Relaxed point defects in Ti2TaC2 (C2/c)

Each is one defect in a periodic cell, named by the atoms that it adds and removes. Nearby atoms may have rearranged, and its site needn't be the most stable one. Unless it was free, the lattice is the bulk crystal's, which may come from another functional.

One interstitial H atom (C16HTa8Ti16), relaxed in r2SCAN with the lattice free:
41
Lattice="6.2689 4.6337 5.0698 1.9031 0.0014 10.1187 6.2689 -4.6324 5.0686" pbc="T T T"
C 3.142 0.773 2.572
Ti 4.033 -0.665 3.845
Ti 4.032 2.279 3.847
C 2.288 -0.813 5.101
C 4.924 0.774 5.122
Ti 5.838 -4.008 6.376
Ta 5.839 -0.659 6.378
Ti 3.182 0.613 6.378
Ti 5.832 2.319 6.388
C 4.071 -0.813 7.65
C 6.751 0.777 7.636
C 6.726 3.817 7.65
C 9.388 -0.807 7.657
Ta 7.638 -4.022 8.903
Ti 4.99 -2.355 8.897
Ti 7.64 -0.648 8.908
Ta 4.983 0.623 8.907
Ta 10.303 0.629 8.915
Ti 7.641 2.279 8.915
H 8.545 -2.334 10.177
C 5.898 -0.809 10.164
C 11.216 -0.809 10.174
C 3.218 0.773 10.175
C 8.534 0.778 10.184
Ti 6.79 -2.314 11.438
Ta 4.134 -0.66 11.434
Ti 6.789 0.63 11.441
Ti 9.45 2.32 11.44
Ta 6.787 3.97 11.44
Ta 9.453 -0.645 11.451
C 7.703 -3.861 12.697
C 7.68 -0.808 12.713
C 10.365 0.782 12.706
Ti 8.601 -2.353 13.97
Ti 11.252 -0.659 13.978
Ta 8.591 0.626 13.971
Ti 8.592 3.972 13.972
C 9.508 -0.807 15.229
C 12.144 0.775 15.25
Ti 10.393 -2.313 16.503
Ti 10.402 0.628 16.502

One interstitial B atom (BC28Ta14Ti28), relaxed in r2SCAN with the lattice free:
71
Lattice="-0.0078 -9.2663 -0.0027 -6.2718 4.6264 -5.0601 -0.1671 -0.0045 -15.1859" pbc="T T T"
C -5.948 0.786 -17.711
C -5.967 3.832 -17.707
Ta -5.069 -4 -16.463
Ti -2.41 -2.342 -16.461
Ti -5.062 -0.654 -16.466
Ti -2.38 -5.317 -16.428
Ta -2.379 0.673 -16.422
Ti -5.073 2.288 -16.443
B -1.503 -6.956 -15.194
C -4.181 -5.423 -15.191
C -1.512 -3.844 -15.188
C -1.487 -0.802 -15.198
C -4.196 0.763 -15.176
Ti -0.627 -8.595 -13.96
Ta -0.62 -5.319 -13.964
Ti -3.239 -6.943 -13.95
Ti -3.278 -3.981 -13.923
Ti -5.934 -2.308 -13.929
Ti -0.589 -2.304 -13.925
Ta -3.273 -0.674 -13.922
Ti -5.936 0.625 -13.921
Ta -5.935 3.984 -13.917
C -5.021 -3.854 -12.666
C -5.04 -0.8 -12.652
C -2.365 0.769 -12.654
C -2.389 -5.422 -12.644
Ti -1.463 -6.977 -11.381
Ti -4.138 -5.284 -11.391
Ta -1.459 -4.006 -11.408
Ti -4.124 -2.345 -11.391
Ti -1.457 -0.645 -11.402
Ta -4.133 0.631 -11.392
C -0.571 -8.482 -10.128
C -0.547 -5.43 -10.145
C -3.228 -3.854 -10.132
C -3.203 -0.795 -10.144
C -5.9 0.78 -10.116
C -5.876 3.839 -10.128
Ta -2.318 -5.282 -8.867
Ti -4.973 -3.997 -8.872
Ti -2.308 -2.303 -8.874
Ta -4.971 -0.646 -8.869
Ti -2.316 0.639 -8.865
Ti -4.979 2.33 -8.869
C -4.091 -5.427 -7.598
C -1.404 -3.848 -7.609
C -1.428 -0.794 -7.591
C -4.064 0.785 -7.608
Ta -0.522 -8.626 -6.336
Ti -0.516 -5.28 -6.336
Ta -3.169 -3.999 -6.344
Ti -5.873 -2.338 -6.313
Ti -0.524 -2.339 -6.326
Ti -3.167 -0.64 -6.339
Ta -5.83 0.659 -6.339
Ti -3.169 2.293 -6.331
Ti -5.825 3.966 -6.337
C -2.268 -5.425 -5.075
C -4.93 -3.859 -5.072
C -4.908 -0.778 -5.085
C -2.285 0.789 -5.055
Ti -1.377 -6.931 -3.822
Ta -4.042 -5.281 -3.8
Ti -1.375 -3.997 -3.799
Ti -4.031 -2.303 -3.818
Ta -1.372 -0.635 -3.792
Ti -4.042 0.639 -3.794
C -0.45 -8.486 -2.559
C -3.136 -3.847 -2.553
C -0.467 -5.41 -2.546
C -3.156 -0.801 -2.549

One interstitial N atom (C28NTa14Ti28), relaxed in r2SCAN with the lattice free:
71
Lattice="-0.005 -9.2424 -0.0007 -6.2643 4.6174 -5.0544 -0.1688 -0.0013 -15.1634" pbc="T T T"
C -3.317 -0.792 -17.699
C -5.944 0.782 -17.696
C -5.964 3.829 -17.685
Ti -2.371 -5.323 -16.389
Ta -5.054 -3.988 -16.435
Ti -2.402 -2.332 -16.439
Ti -5.048 -0.644 -16.44
Ta -2.369 0.692 -16.393
Ti -5.084 2.285 -16.428
N -1.501 -6.935 -15.171
C -4.161 -5.418 -15.174
C -1.512 -3.846 -15.166
C -1.484 -0.781 -15.175
C -4.18 0.78 -15.16
Ti -0.631 -8.546 -13.953
Ti -3.184 -6.921 -13.965
Ta -0.628 -5.319 -13.947
Ti -3.277 -3.964 -13.902
Ti -5.923 -2.298 -13.91
Ti -0.594 -2.294 -13.901
Ta -3.274 -0.67 -13.903
Ti -5.925 0.638 -13.9
Ta -5.925 3.968 -13.898
C -2.381 -5.417 -12.634
C -5.01 -3.844 -12.646
C -5.033 -0.791 -12.633
C -2.355 0.784 -12.649
Ti -1.451 -6.958 -11.359
Ti -4.133 -5.276 -11.376
Ta -1.457 -3.997 -11.397
Ti -4.112 -2.336 -11.382
Ti -1.454 -0.636 -11.393
Ta -4.127 0.641 -11.378
C -0.567 -8.459 -10.111
C -0.542 -5.414 -10.129
C -3.223 -3.843 -10.119
C -3.2 -0.79 -10.133
C -5.892 0.782 -10.099
C -5.87 3.834 -10.113
Ta -2.312 -5.268 -8.851
Ti -4.964 -3.975 -8.856
Ti -2.296 -2.294 -8.868
Ta -4.965 -0.649 -8.853
Ti -2.31 0.642 -8.85
Ti -4.981 2.328 -8.849
C -4.087 -5.407 -7.586
C -1.402 -3.832 -7.598
C -1.426 -0.794 -7.58
C -4.06 0.783 -7.598
Ta -0.52 -8.599 -6.327
Ti -0.518 -5.267 -6.327
Ta -3.167 -3.976 -6.334
Ti -5.913 -2.329 -6.267
Ti -0.532 -2.332 -6.309
Ti -3.167 -0.646 -6.331
Ta -5.818 0.662 -6.329
Ti -3.169 2.29 -6.322
Ti -5.815 3.956 -6.33
C -2.266 -5.409 -5.067
C -4.936 -3.833 -5.059
C -4.912 -0.788 -5.072
C -2.285 0.789 -5.048
Ti -1.382 -6.91 -3.819
Ta -4.043 -5.263 -3.797
Ti -1.373 -3.989 -3.784
Ti -4.008 -2.293 -3.803
Ta -1.371 -0.629 -3.781
Ti -4.044 0.636 -3.792
C -0.452 -8.45 -2.544
C -0.473 -5.41 -2.528
C -3.128 -3.837 -2.547

One interstitial F atom (C28FTa14Ti28), relaxed in r2SCAN with the lattice free:
71
Lattice="0.0013 9.2753 -0.0071 6.2765 4.6347 5.0675 -0.1889 0.0116 -15.1875" pbc="T T T"
C 2.945 3.865 -12.634
C 0.309 5.435 -12.648
F 2.954 6.966 -12.644
C 0.294 8.484 -12.64
Ti 1.187 3.993 -11.371
Ti 3.875 8.678 -11.362
Ta 1.185 9.929 -11.379
Ti 3.857 11.579 -11.372
Ta 3.882 5.233 -11.332
Ti 1.043 6.94 -11.276
C 4.782 3.827 -10.103
C 2.083 5.436 -10.114
C 2.107 8.483 -10.138
C 4.754 10.085 -10.096
Ti 0.334 2.344 -8.845
Ta 2.992 3.993 -8.835
Ti 0.336 5.279 -8.845
Ti 5.65 5.285 -8.843
Ti 2.977 6.978 -8.833
Ta 0.335 8.644 -8.85
Ta 5.655 8.642 -8.846
Ti 2.994 9.922 -8.847
Ti 5.638 11.618 -8.832
C 1.229 3.848 -7.568
C 3.911 5.433 -7.586
C 3.887 8.482 -7.58
C 1.255 10.074 -7.589
Ti 2.136 2.304 -6.303
Ti 4.8 4.006 -6.31
Ta 2.145 5.287 -6.316
Ti 4.804 6.938 -6.316
Ti 2.145 8.633 -6.319
Ta 4.8 9.908 -6.315
C 3.06 3.849 -5.056
C 0.404 8.484 -5.065
C 5.717 8.48 -5.054
C 0.38 5.44 -5.046
C 5.694 5.436 -5.036
C 3.037 10.071 -5.045
Ta 1.297 4.012 -3.786
Ti 3.952 5.287 -3.782
Ti 1.293 6.982 -3.785
Ta 3.952 8.633 -3.785
Ti 1.297 9.914 -3.79
Ti 3.961 11.616 -3.798
C 4.843 3.846 -2.512
C 2.21 5.438 -2.521
C 2.186 8.487 -2.515
C 4.868 10.072 -2.532
Ti 0.459 2.302 -1.268
Ti 3.103 3.998 -1.253
Ta 0.442 5.278 -1.255
Ta 5.762 5.276 -1.251
Ti 3.12 6.942 -1.268
Ti 0.447 8.635 -1.258
Ti 5.761 8.641 -1.256
Ta 3.106 9.927 -1.266
Ti 5.763 11.576 -1.256
C 1.343 3.835 -0.005
C 3.99 5.437 0.037
C 4.015 8.484 0.013
C 1.315 10.093 0.003
Ti 5.054 6.98 1.175
Ta 2.215 8.687 1.231
Ti 2.24 2.342 1.272
Ta 4.912 3.991 1.278
Ti 2.222 5.242 1.261
Ti 4.91 9.927 1.27
C 5.803 5.436 2.539
C 5.789 8.485 2.547
C 3.153 10.055 2.533

One interstitial He atom (C28HeTa14Ti28), relaxed in r2SCAN with the lattice free:
71
Lattice="0.0009 -9.2737 -0.0004 -6.279 4.6372 -5.0696 -0.1803 -0.0005 -15.1945" pbc="T T T"
C -3.337 -0.795 -17.719
C -5.996 0.77 -17.722
C -6.02 3.836 -17.706
Ta -5.1 -4.006 -16.458
Ti -2.434 -2.358 -16.454
Ti -5.097 -0.66 -16.456
Ti -2.427 -5.269 -16.424
Ta -2.412 0.594 -16.419
Ti -5.144 2.283 -16.425
C -4.195 -5.436 -15.194
C -1.535 -3.855 -15.185
C -1.517 -0.819 -15.196
C -4.216 0.77 -15.181
Ti -0.631 -8.643 -13.922
Ta -0.631 -5.296 -13.925
Ti -3.29 -4.006 -13.92
Ti -5.964 -2.313 -13.92
Ti -0.616 -2.315 -13.916
Ta -3.291 -0.661 -13.917
Ti -5.953 0.623 -13.925
Ti -3.295 2.322 -13.934
Ta -5.956 3.988 -13.924
C -2.401 -5.446 -12.654
C -5.038 -3.857 -12.667
C -5.062 -0.808 -12.65
C -2.379 0.78 -12.666
Ti -1.485 -6.989 -11.395
Ti -4.148 -5.296 -11.398
Ta -1.489 -4.019 -11.397
Ti -4.173 -2.35 -11.375
Ti -1.49 -0.648 -11.395
Ta -4.148 0.632 -11.398
C -0.591 -8.493 -10.119
C -0.57 -5.445 -10.135
C -3.253 -3.861 -10.123
C -3.231 -0.801 -10.137
C -5.912 0.787 -10.124
C -5.892 3.824 -10.14
Ta -2.336 -5.292 -8.861
Ti -4.992 -4.021 -8.863
Ti -2.34 -2.313 -8.867
Ta -4.992 -0.642 -8.863
Ti -2.337 0.63 -8.86
Ti -5 2.325 -8.864
C -4.106 -5.447 -7.587
C -1.425 -3.855 -7.606
C -1.451 -0.811 -7.592
C -4.085 0.785 -7.596
Ta -0.527 -8.656 -6.334
Ti -0.527 -5.282 -6.333
Ta -3.189 -4.008 -6.338
Ti -5.846 -2.351 -6.345
Ti -0.532 -2.352 -6.329
Ti -3.192 -0.657 -6.335
Ta -5.856 0.625 -6.331
Ti -3.17 2.288 -6.337
Ti -5.85 3.977 -6.33
C -2.275 -5.441 -5.065
C -4.97 -3.85 -5.056
C -4.948 -0.815 -5.072
C -2.296 0.776 -5.051
Ti -1.147 -6.949 -3.967
Ta -4.087 -5.263 -3.818
Ti -1.39 -4.013 -3.797
Ti -4.059 -2.312 -3.792
Ta -1.388 -0.658 -3.797
Ti -4.086 0.597 -3.816
He -2.571 -7.026 -2.956
C -0.476 -8.5 -2.543
C -0.495 -5.44 -2.529
C -3.139 -3.871 -2.537

One interstitial Fe atom (C28FeTa14Ti28), relaxed in r2SCAN with the lattice free:
71
Lattice="-6.2502 -4.6574 -5.0962 -6.2569 4.6575 -5.088 -0.1649 -0.0133 -15.2799" pbc="T T T"
Ta -11.31 0.645 -21.651
Ti -8.65 -0.641 -21.647
Ti -8.66 2.31 -21.646
C -10.409 -0.798 -20.395
C -7.775 0.794 -20.366
Ti -6.855 -4.018 -19.113
Ti -9.533 -2.311 -19.12
Ta -6.862 -0.642 -19.117
Ti -9.52 0.64 -19.118
Ti -6.887 2.348 -19.079
C -8.641 -0.824 -17.847
C -3.301 -0.793 -17.819
C -11.263 0.798 -17.838
C -5.943 0.786 -17.846
C -5.972 3.867 -17.823
Ti -7.723 -2.355 -16.558
Ti -5.052 -0.651 -16.562
Ti -10.377 -0.648 -16.575
Ta -7.707 0.589 -16.604
Ta -2.397 0.64 -16.551
Ti -5.119 2.308 -16.527
C -6.822 -3.845 -15.295
C -6.806 -0.816 -15.308
C -1.494 -0.792 -15.289
C -9.475 0.765 -15.349
C -4.176 0.797 -15.289
Ti -8.243 2.32 -14.445
Ti -5.931 -2.307 -14.017
Ta -8.564 -0.633 -14.012
Ta -3.267 -0.639 -14.025
Ti -5.909 0.626 -14.027
Ti -11.183 0.675 -13.99
Ta -5.913 4.032 -14.019
C -2.363 0.808 -12.767
C -7.718 0.856 -12.78
C -10.338 -0.805 -12.732
C -5.036 -0.791 -12.733
Ta -6.772 -4.023 -11.473
Ti -9.396 -2.335 -11.459
Ti -4.106 -2.348 -11.535
Ti -6.779 -0.621 -11.463
Ti -1.455 -0.601 -11.509
Ta -4.124 0.645 -11.476
Ti -6.788 2.316 -11.47
Ta -9.45 0.563 -11.397
C -3.197 -0.78 -10.27
C -11.196 0.789 -10.156
C -5.874 0.802 -10.188
C -5.862 3.874 -10.193
C -8.482 -0.836 -10.136
Ti -7.582 -2.295 -8.884
Ta -10.284 -0.642 -8.884
Ta -4.929 -0.633 -8.875
Ti -7.615 0.639 -8.914
Ti -2.31 0.622 -8.915
Ti -4.974 2.358 -8.925
Fe -3.053 -2.169 -7.654
C -1.472 -0.837 -7.652
C -6.689 -3.846 -7.631
C -6.711 -0.777 -7.616
C -9.371 0.808 -7.646
C -4.074 0.855 -7.637
Ti -5.748 -2.337 -6.403
Ta -5.848 0.685 -6.359
Ti -5.847 4.005 -6.36
Ti -3.204 -0.523 -6.262
C -4.935 -0.759 -5.073
C -2.244 0.864 -5.035
Ti -4.021 -2.293 -3.807
Ta -1.358 -0.607 -3.812
Ti -4.031 0.671 -3.789
